Relaxed structures from a DFT study of interstitial C near the interface of SiO2 on 4H-SiC(1-100)

They can include metastable forms and reference structures, such as a clean host or a free molecule. Learned potentials proposed many of the starting structures, and made any amorphous part.

A periodic cell (C161H8O138Si224, charge -1, net moment 1 μB), relaxed in HSE06:
531
Lattice="12.3112 10.0772 0 -12.3112 10.0772 0 -0.1149 0.7693 25.09" pbc="T T T"
Si -4.68 5.169 0.211
Si 4.52 5.266 0.167
C -4.54 7.074 0.218
C 7.774 7.074 0.175
C -7.694 7.189 0.163
C 4.607 7.184 0.154
H -9.269 10.023 0.184
H 3.042 10.025 0.186
Si -4.691 15.244 0.171
Si 4.533 15.352 0.185
Si 1.479 5.286 0.335
C 1.493 7.176 0.254
Si -1.556 15.224 0.348
Si 1.487 15.366 0.323
C -1.565 17.117 0.347
C 1.5 17.257 0.254
Si -1.558 5.144 0.375
C -1.564 7.037 0.388
Si 6.174 7.765 1.044
Si 3.027 2.78 1.139
Si -9.248 7.759 1.136
Si -6.141 7.769 1.066
Si 3.063 7.757 1.135
Si -6.211 12.769 1.148
Si 3.035 12.86 1.136
C -3.158 14.621 1.127
C -6.237 14.653 1.054
C 6.079 14.653 1.07
Si -0.014 2.643 1.171
Si -3.122 2.693 1.24
C -3.154 4.54 1.151
C -0.009 4.532 1.197
C 3.036 4.673 1.197
Si -3.091 7.758 1.217
Si -0.024 7.757 1.199
Si 9.219 7.754 1.186
C -9.261 9.628 1.209
C -0.07 9.635 1.212
C 3.049 9.626 1.209
C -6.137 9.653 1.177
C -3.112 9.653 1.2
C 6.171 9.651 1.17
C 9.195 9.652 1.186
Si -0.01 12.726 1.169
Si -3.121 12.778 1.237
Si 6.101 12.767 1.152
C -0.007 14.613 1.185
C 3.042 14.752 1.198
Si -0.028 17.833 1.18
C -0.073 19.713 1.2
C 1.531 2.084 2.045
Si -10.809 10.268 2.046
Si -7.713 10.279 2.032
Si 4.599 10.277 2.03
C -7.755 12.178 2.015
C 1.535 12.163 2.042
C 4.556 12.176 2.018
C -1.565 2.077 2.084
Si -4.641 10.268 2.102
Si -1.582 10.264 2.108
Si 1.506 10.27 2.052
Si 7.67 10.263 2.094
Si 10.726 10.259 2.099
C -4.673 12.164 2.077
C -1.563 12.158 2.081
C 7.637 12.161 2.079
Si -6.198 5.217 2.885
Si -3.126 5.211 2.93
Si 6.113 5.217 2.872
C -6.157 7.116 2.865
C 3.059 7.137 2.926
C 6.154 7.116 2.851
Si -3.128 15.291 2.911
C -3.099 17.186 2.944
C -0.024 17.178 2.945
C 3.06 17.216 2.927
Si -0.024 5.199 2.962
Si 3.05 5.25 2.956
C -3.098 7.108 2.965
C -0.02 7.1 2.957
Si -0.025 15.279 2.951
Si 3.05 15.329 2.956
Si -1.566 2.702 3.841
Si 1.516 2.706 3.823
C -4.664 4.594 3.812
C -1.58 4.59 3.829
C 4.591 4.601 3.811
Si -4.644 7.736 3.82
Si -1.558 7.733 3.846
Si 1.52 7.747 3.831
Si 7.669 7.735 3.808
Si -7.704 7.753 3.789
Si 4.611 7.751 3.783
C -10.807 9.634 3.827
C -7.711 9.641 3.812
C 1.505 9.635 3.83
C 4.6 9.64 3.81
Si -7.736 12.788 3.803
Si -4.656 12.786 3.833
Si -1.566 12.783 3.839
Si 1.517 12.785 3.821
Si 4.575 12.787 3.804
Si 7.655 12.782 3.835
C -4.664 14.673 3.802
C -1.582 14.67 3.818
C 1.514 14.675 3.848
C 4.589 14.678 3.814
Si -1.561 17.809 3.835
Si 1.516 17.824 3.825
C 1.517 4.596 3.852
C -4.639 9.625 3.857
C -1.57 9.622 3.864
C 7.673 9.623 3.851
C 10.739 9.62 3.857
Si -0.028 0.184 4.723
C -0.026 2.082 4.716
Si -9.26 10.262 4.701
Si -6.184 10.266 4.713
Si -3.104 10.261 4.739
Si -0.026 10.264 4.727
Si 3.053 10.262 4.702
Si 6.129 10.264 4.709
Si 9.207 10.259 4.734
C -9.263 12.158 4.705
C -6.195 12.16 4.696
C -3.108 12.159 4.721
C -0.026 12.161 4.713
C 3.047 12.158 4.703
C 6.116 12.158 4.695
C 9.204 12.156 4.721
Si -4.65 5.227 5.591
Si -1.571 5.226 5.603
Si 1.51 5.228 5.622
Si 4.593 5.229 5.585
C -7.711 7.126 5.577
C -4.642 7.12 5.596
C -1.562 7.117 5.617
C 1.516 7.122 5.614
C 4.603 7.125 5.573
C 7.671 7.12 5.588
Si -4.65 15.305 5.584
Si -1.574 15.305 5.596
Si 1.507 15.306 5.618
Si 4.59 15.306 5.587
C -1.564 17.195 5.61
C 1.513 17.2 5.61
Si -0.033 2.708 6.486
C -3.105 4.597 6.486
C -0.04 4.598 6.502
C 3.057 4.598 6.499
Si -6.177 7.748 6.476
Si -3.102 7.746 6.494
Si -0.028 7.745 6.505
Si 3.064 7.744 6.483
Si 6.137 7.747 6.472
C -9.262 9.633 6.48
C -6.178 9.636 6.484
C -3.096 9.635 6.507
C -0.028 9.633 6.5
C 3.049 9.633 6.48
C 6.134 9.634 6.48
C 9.215 9.634 6.504
Si -9.266 12.785 6.474
Si -6.185 12.784 6.461
Si -3.101 12.786 6.492
Si -0.034 12.787 6.484
Si 3.044 12.785 6.471
Si 6.126 12.783 6.459
Si 9.211 12.784 6.492
C -6.188 14.672 6.467
C -3.107 14.675 6.483
C -0.043 14.676 6.498
C 3.053 14.676 6.496
C 6.121 14.671 6.467
Si -3.102 17.822 6.49
Si -0.03 17.821 6.502
Si 3.059 17.821 6.483
C -0.028 19.709 6.498
C -7.721 12.158 7.329
C 4.589 12.157 7.324
C -1.559 2.091 7.396
C 1.499 2.082 7.358
Si -10.802 10.265 7.373
Si -7.721 10.263 7.355
Si -4.638 10.268 7.372
Si -1.558 10.27 7.396
Si 1.509 10.266 7.374
Si 4.591 10.262 7.353
Si 7.673 10.265 7.368
Si 10.753 10.268 7.394
C -4.646 12.161 7.355
C -1.56 12.169 7.395
C 1.498 12.16 7.356
C 7.665 12.159 7.351
C -6.167 7.121 8.244
C 6.148 7.12 8.243
Si -6.186 15.306 8.235
Si 6.123 15.306 8.233
Si -3.101 5.232 8.263
Si -0.048 5.229 8.283
Si 3.057 5.226 8.284
C -3.099 7.125 8.269
C -0.036 7.122 8.289
C 3.067 7.121 8.27
Si -3.103 15.31 8.263
Si -0.051 15.307 8.28
Si 3.053 15.304 8.281
C -3.1 17.202 8.267
C -0.038 17.199 8.288
C 3.062 17.198 8.269
Si 1.49 2.701 9.127
C -4.655 4.599 9.092
C 1.491 4.592 9.149
Si -7.689 7.737 9.14
Si 1.517 7.747 9.148
Si 4.627 7.735 9.143
Si -4.636 7.754 9.149
C -7.714 9.621 9.121
C -4.63 9.639 9.143
C 4.598 9.619 9.118
C 7.682 9.637 9.138
Si -7.716 12.787 9.082
Si -4.647 12.791 9.122
Si 1.487 12.779 9.123
Si 4.593 12.786 9.075
Si 7.664 12.789 9.116
C -4.654 14.678 9.1
C 1.488 14.669 9.146
Si -1.556 2.717 9.183
C -1.582 4.61 9.211
C 4.612 4.599 9.169
Si -1.58 7.753 9.183
Si 7.677 7.752 9.153
C -10.806 9.633 9.151
C -1.553 9.642 9.174
C 1.503 9.634 9.152
C 10.76 9.642 9.171
Si -1.558 12.795 9.183
C -1.584 14.687 9.209
C 4.608 14.675 9.163
Si -1.581 17.83 9.185
Si 1.514 17.824 9.152
C -9.257 12.128 9.912
C 3.053 12.128 9.905
C 6.11 12.15 9.948
Si -9.25 10.231 10.009
Si 3.062 10.231 10.004
Si -6.182 10.272 9.991
Si -3.093 10.28 10.043
Si 6.13 10.267 9.987
Si 9.218 10.279 10.037
C -6.2 12.155 9.96
C -3.114 12.162 10.016
C 9.197 12.162 10.011
C -0.011 2.103 10.105
Si -0.021 10.277 10.081
C -0.013 12.18 10.102
Si -0.017 20.352 10.079
Si -4.664 5.24 10.837
Si -4.662 15.318 10.849
Si 1.483 5.242 10.915
C -7.646 7.119 10.924
C -4.631 7.14 10.93
C 1.522 7.132 10.922
C 4.673 7.12 10.929
C 7.683 7.14 10.938
Si 1.48 15.316 10.914
C 1.518 17.207 10.929
Si 4.654 5.226 10.983
Si -1.593 5.264 11.018
C -1.6 7.158 10.99
Si -1.594 15.339 11.017
Si 4.647 15.301 10.973
C -1.603 17.233 10.992
Si -9.273 12.781 11.611
Si 3.037 12.78 11.602
C 3.035 4.593 11.735
Si -6.24 12.764 11.715
Si 6.068 12.758 11.699
C 3.033 14.668 11.732
C -3.193 4.573 11.776
Si 3.114 7.703 11.764
Si -6.137 7.812 11.823
Si -0.025 7.773 11.795
Si 6.182 7.812 11.841
C -9.236 9.574 11.792
C 3.077 9.574 11.785
C -6.173 9.685 11.754
C -3.089 9.702 11.831
C 6.141 9.684 11.752
C 9.222 9.704 11.821
Si -3.1 12.768 11.787
Si 9.21 12.772 11.78
C -3.189 14.647 11.781
C 6.206 14.631 11.841
Si -0.031 17.841 11.807
Si 3.11 17.777 11.77
Si -0.008 2.762 11.922
C -0.045 4.66 11.928
Si -3.139 7.827 11.868
C -0.017 9.634 11.876
Si -0.012 12.833 11.918
C -6.099 14.637 11.868
C -0.046 14.728 11.922
Si -3.139 17.905 11.88
C -0.012 19.707 11.869
Si -7.718 10.287 12.646
Si 4.595 10.286 12.64
C 1.617 12.132 12.644
C -7.793 12.177 12.59
C -4.704 12.206 12.631
C 4.516 12.175 12.578
C 7.606 12.207 12.616
C -1.575 2.098 12.694
C 1.619 2.057 12.656
Si -10.742 10.225 12.695
Si 1.572 10.226 12.684
Si -4.662 10.339 12.662
Si 7.652 10.342 12.655
C -1.574 12.169 12.706
Si -1.548 10.298 12.787
Si 10.767 10.304 12.76
O -3.621 4.947 13.129
O -3.604 15.027 13.135
O 3.281 6.932 13.215
O 3.284 17.001 13.218
O -0.055 7.122 13.295
O -0.081 17.174 13.303
Si 2.991 5.344 13.438
O -5.93 7.51 13.448
Si 2.985 15.413 13.438
O 6.396 7.521 13.47
O -3.347 7.574 13.497
Si -5.139 14.534 13.541
Si 7.149 14.524 13.506
O -3.344 17.667 13.511
Si 0.086 5.531 13.615
Si 0.075 15.58 13.618
H -1.644 2.472 13.725
H -1.639 12.559 13.73
O 2.131 2.535 13.934
O 2.124 12.606 13.924
O -4.983 12.916 13.87
O 7.314 12.913 13.856
H 4.632 9.834 14.044
H -7.677 9.835 14.051
Si -8.542 12.873 14.126
Si 3.763 12.857 14.115
O 1.567 5.253 14.179
O -10.586 9.711 14.222
O -4.704 9.732 14.174
O 1.729 9.721 14.214
O 7.61 9.754 14.17
O 1.562 15.328 14.178
O 4.012 4.421 14.305
Si -4.662 8.106 14.325
O 10.843 9.842 14.316
O 3.996 14.481 14.309
Si 7.662 8.131 14.36
O -1.491 9.844 14.361
O -5.702 5.111 14.835
O -0.916 5.175 14.822
O -0.916 15.146 14.81
O -5.6 15.186 14.912
O -8.104 12.21 15.502
O 4.198 12.16 15.477
O 2.778 7.734 15.73
Si 1.753 8.994 15.656
O 2.767 17.809 15.746
Si 1.736 19.072 15.675
O -4.676 7.832 15.915
O 0.226 8.515 15.934
Si -1.134 9.403 15.887
O 0.202 18.6 15.942
Si -1.121 19.556 15.859
O 7.656 7.899 15.955
O -1.227 3.136 16.377
Si -0.941 4.723 16.377
O -7.244 6.405 16.443
O 5.051 6.4 16.418
O -1.265 13.12 16.424
Si -0.994 14.718 16.374
Si 6.098 15.232 16.367
Si -6.164 15.279 16.428
O -2.371 8.661 16.578
O 9.88 8.939 16.576
O 11.654 10.763 16.683
Si -8.335 7.522 16.821
Si 3.972 7.511 16.819
O -10.03 10.082 16.758
O 2.269 10.079 16.751
O -0.805 10.656 16.828
Si -8.072 12.944 16.948
Si 4.192 12.902 16.919
O -6.764 13.876 16.987
O 5.473 13.862 16.958
O 0.487 4.962 17.145
O -2.163 5.443 17.132
O -7.691 9.019 17.064
O 4.605 9.007 17.086
O 2.943 13.91 17.091
O -2.24 15.431 17.071
O 3.015 3.9 17.174
O -4.87 5.26 17.204
Si -3.818 8.348 17.229
O 0.428 14.963 17.157
Si 8.46 8.544 17.281
Si -0.566 2.079 17.411
O -4.916 15.556 17.366
Si -0.61 12.084 17.476
O 0.982 2.455 17.671
Si -8.714 10.141 17.715
Si 3.576 10.124 17.723
O 0.941 12.462 17.715
Si 1.524 13.969 17.846
Si 1.558 3.95 17.861
O 7.606 9.834 17.894
O -8.114 11.639 17.919
O 4.164 11.624 17.921
Si -3.522 5.526 18.007
O -4.532 9.629 17.971
Si -3.49 15.61 18.118
O 3.241 7.078 18.201
O 3.261 17.177 18.214
O -3.659 7.136 18.321
C -3.387 17.383 18.629
O -1.286 2.198 18.827
O -1.267 12.212 18.937
O -3.461 14.289 19.1
O -3.485 4.398 19.172
O -9.084 9.576 19.19
O 3.175 9.555 19.189
O 1.76 4.304 19.419
O 1.822 14.352 19.382
Si -4.288 10.175 19.515
Si 7.837 10.34 19.458
Si -8.926 7.997 19.56
Si 3.306 7.971 19.554
O -2.717 9.755 19.631
O 9.398 10.067 19.616
O -2.526 17.713 19.591
O -4.44 11.812 19.828
O 7.647 11.989 19.771
O -7.421 7.752 20.086
O 4.767 7.709 20.173
Si -3.768 13.281 20.333
Si 8.492 13.331 20.311
O -0.384 18.286 20.3
Si -1.113 2 20.437
O 2.041 7.552 20.442
O -0.635 8.12 20.385
O 6.873 9.369 20.417
Si -1.819 19.177 20.422
O -5.276 9.292 20.493
Si -1.031 12.228 20.539
O 2.229 17.63 20.557
Si -1.636 9.357 20.758
O 11.425 10.539 20.798
Si 1.103 4.239 20.897
Si 1.222 14.396 20.883
O -2.478 2.688 21.005
O 0.103 2.975 20.984
O -0.769 10.702 21.038
O 0.19 13.155 21.03
O 0.342 5.677 21.1
Si 0.589 7.281 21.087
Si -6.187 8.052 21.069
Si 6.077 8.077 21.05
O -2.417 12.828 21.114
O 0.463 15.809 21.067
Si 0.702 17.425 21.073
O -5.36 6.674 21.279
O 6.938 6.708 21.261
O -4.532 14.258 21.427
O 7.799 14.266 21.482
O 9.687 8.885 21.848
O 2.335 4.061 21.985
O -2.628 8.983 21.973
O 2.446 14.18 21.965
Si -4.496 5.647 22.195
Si -4.524 15.724 22.165
O -3.062 6.432 22.391
O -3.079 16.446 22.424
O -6.857 8.335 22.507
O 5.468 8.357 22.52
O 0.637 7.859 22.587
O 0.683 17.906 22.611
Si -2.923 17.963 23.026
Si -2.934 7.899 23.094
O 2.926 8.975 23.135
O -9.373 9.009 23.159
Si 2.7 4.476 23.503
Si 2.749 14.567 23.504
Si -7.835 8.931 23.619
Si 4.468 8.933 23.616
O -4.991 5.474 23.743
Si 1.4 8.774 23.653
O -11.559 10.292 23.693
O 0.751 10.281 23.698
O -7.318 10.485 23.749
O -5.05 15.534 23.71
Si 1.404 18.864 23.652
O 4.052 5.394 23.758
O 4.96 10.496 23.76
O 4.095 15.484 23.773
O 1.434 5.404 23.935
O -4.308 8.242 23.936
O 8.017 8.248 23.899
O -1.815 10.946 23.917
O -4.655 10.977 23.885
O 7.641 10.985 23.878
O 10.488 10.951 23.902
O 1.465 15.471 23.93
H -1.599 15.554 24.038
O -1.664 18.201 24.037
H -1.618 5.497 24.055
O -1.661 8.124 24.077
Si -0.336 1.032 24.566
O 2.843 3.246 24.592
Si -0.326 11.106 24.583
Si -6.129 11.192 24.573
Si 6.169 11.196 24.568
Si -3.235 11.285 24.624
Si 9.068 11.286 24.607
O 2.871 13.328 24.587
O -0.094 2.649 24.786
O -0.085 12.722 24.786
O -6.35 12.797 24.765
O 5.956 12.803 24.767
O -3.226 12.903 24.831
O 9.079 12.906 24.831
